Relaxed crystal structures

CuCrO2 (R-3m), relaxed in r2SCAN+U+rVV10:
{"group": "R-3m", "cell": {"a": 2.954, "c": 17.178}, "sites": [["Cu", "3a", 0, 0, 0], ["Cr", "3b", 0, 0, 0.5], ["O", "6c", 0, 0, 0.1076]]}

CuFeO(OH)2F (P21/m), relaxed in r2SCAN+U+rVV10:
{"group": "P2_1/m", "cell": {"a": 4.738, "b": 2.978, "c": 10.666, "beta": 96.88}, "sites": [["Cu", "2e", 0.0527, 0.75, 0.1322], ["Fe", "2e", 0.4938, 0.25, 0.3592], ["O", "2e", 0.8069, 0.25, 0.0682], ["O", "2e", 0.2916, 0.25, 0.2055], ["O", "2e", 0.2939, 0.75, 0.4452], ["F", "2e", 0.7686, 0.75, 0.334], ["H", "2e", 0.617, 0.25, 0.0943], ["H", "2e", 0.0904, 0.75, 0.4153]]}

CuFeGaGeO6 (Cm), relaxed in r2SCAN+U+rVV10:
{"group": "Cm", "cell": {"a": 12.756, "b": 3.012, "c": 5.724, "beta": 101.63}, "sites": [["Fe", "2a", 0.084, 0, 0.8], ["Cu", "2a", 0.6568, 0, 0.3303], ["Ga", "2a", 0.3362, 0, 0.6806], ["Ge", "2a", 0.8997, 0, 0.2016], ["O", "2a", 0.1533, 0, 0.1128], ["O", "2a", 0.1797, 0, 0.5792], ["O", "2a", 0.4932, 0, 0.7435], ["O", "2a", 0.8309, 0, 0.9043], ["O", "2a", 0.8365, 0, 0.4464], ["O", "2a", 0.4736, 0, 0.2367]]}

CuFeO(OH)2F (P-1), relaxed in r2SCAN+U+rVV10:
{"group": "P-1", "cell": {"a": 3.09, "b": 4.625, "c": 9.932, "alpha": 88.72, "beta": 86.45, "gamma": 87.45}, "sites": [["Cu", "2i", 0.2461, 0.4824, 0.3658], ["Fe", "2i", 0.271, 0.0885, 0.8607], ["O", "2i", 0.223, 0.2874, 0.5429], ["O", "2i", 0.2285, 0.6884, 0.1944], ["O", "2i", 0.2296, 0.1896, 0.0583], ["H", "2i", 0.2237, 0.3859, 0.0964], ["H", "2i", 0.23, 0.0818, 0.5633], ["F", "2i", 0.3255, 0.8152, 0.7088]]}

CuFeO(OH)F2 (P1), relaxed in r2SCAN+U+rVV10:
{"group": "P1", "cell": {"a": 4.84, "b": 3.076, "c": 4.466, "alpha": 91.61, "beta": 94.44, "gamma": 86.35}, "sites": [["Cu", "1a", 0, 0, 0], ["Fe", "1a", 0.4777, 0.4988, 0.4697], ["O", "1a", 0.3389, 0.008, 0.245], ["O", "1a", 0.6489, -0.0102, 0.759], ["F", "1a", 0.8227, 0.452, 0.2592], ["F", "1a", 0.1734, 0.5441, 0.7452], ["H", "1a", 0.5265, 0.0015, 0.9281]]}

CuFeO(OH)2F (P1), relaxed in r2SCAN+U+rVV10:
{"group": "P1", "cell": {"a": 4.999, "b": 3.064, "c": 4.489, "alpha": 92.56, "beta": 94.79, "gamma": 85.19}, "sites": [["Cu", "1a", 0, 0, 0], ["Fe", "1a", 0.4596, 0.4912, 0.4868], ["O", "1a", 0.3338, -0.0016, 0.2513], ["O", "1a", 0.6416, 0.9799, 0.7722], ["O", "1a", 0.1486, 0.5413, 0.7382], ["F", "1a", 0.8102, 0.4217, 0.2818], ["H", "1a", 0.5276, -0.006, 0.9442], ["H", "1a", 0.0064, 0.5124, 0.5762]]}
